Monoclinic Ra2Na3AgSi2S8 from first principles

This crystal was built from RaAg2SiSe4 (I222; itself a constructed crystal) by replacing Se by S, then replacing 75% of the Ag by Na in an ordered pattern.

How was it computed?
We optimised the atoms and lattice with plane-wave PBEsol in VASP, keeping the symmetry. We then ran the hybrid HSE06 (VASP) on the result. For comparison we relaxed it with the machine-learned potential PET-MAD-S 1.6.

Computing times, on virtual CPUs of a shared AMD EPYC server
Method | k-points | One run
PBEsol (VASP) | 4×4×4 | 3.2 min on 4 CPUs
r2SCAN (VASP) | 4×4×4 | 2.9 min on 12 CPUs
HSE06 (VASP) | 2×2×2 | 3.2 min on 16 CPUs
HSE12s (VASP) | 2×2×2 | 3.5 min on 16 CPUs
PET-MAD-S 1.6 | n/a | under 1 s on 1 CPU
One run is the wall time to compute the 16-atom cell from scratch, at fixed geometry with those k-points, plus any analysis of its bands, orbitals and charges, which differs between methods.

Spin-orbit coupling is left out of the properties listed below, though the crystal holds Ra. The formation energy's elemental references include the S8 molecule. Optical values are for the mean permittivity over polarisations, from direct transitions, broadened by 0.1 eV or more, and lack excitons, local fields and phonons. They have a k-mesh of their own (6×6×6), which can leave them a few per cent off. For HSE06 they come from the transitions of PBEsol, all moved by the difference between the direct gaps, which can jump by a few tenths of an eV where that gap changes its k-point or its bands. The onset of absorption is not the band gap. In tests on known crystals, it was typically 23% too low in PBEsol and 8% too low in r2SCAN, but 9% too high with the hybrid HSE06. A review of the runs doubts the onset of strong absorption (10 per μm) from HSE06 (VASP) and HSE12s (VASP), as the result may have an error that comes from the set-up or the analysis.

Where are the atoms?
data_Ra2Na3AgSi2S8
_symmetry_space_group_name_H-M 'P2'
_symmetry_Int_Tables_number 3
_cell_length_a 6.946
_cell_length_b 7.997
_cell_length_c 6.949
_cell_angle_alpha 90
_cell_angle_beta 90.5
_cell_angle_gamma 90
loop_
_atom_site_label
_atom_site_fract_x
_atom_site_fract_y
_atom_site_fract_z
Si1 0 0.9992 0.5
Si2 0.5 0.4984 0
S1 0.175 0.1485 0.3127
S2 0.3284 0.6452 0.1874
S3 0.1794 0.8498 0.6804
S4 0.6945 0.3482 0.169
Na1 0 0.7356 0
Na2 0.5 0.2685 0.5
Ag1 0 0.2469 0
Na3 0.5 0.7696 0.5
Ra1 0.5 0.0004 0
Ra2 0 0.4979 0.5

What does the calculation predict?
Band gap (eV): PBEsol gives 2.24, HSE06 gives 3.45
Formation energy (eV/atom): PBEsol gives −1.209, PET-MAD-S 1.6 gives −1.392
Volume per atom (Å³): PBEsol gives 24.12, PET-MAD-S 1.6 gives 25.25
Onset of strong absorption (10 per μm), in eV: PBEsol gives 3.63, HSE06 gives 4.39

In PBEsol the gap is direct in this ordered cell; the valence edge is mainly S p and Ag d.

What is known of its stability?
At 0 K, PET-MAD-S 1.6 finds no imaginary vibration at the zone centre.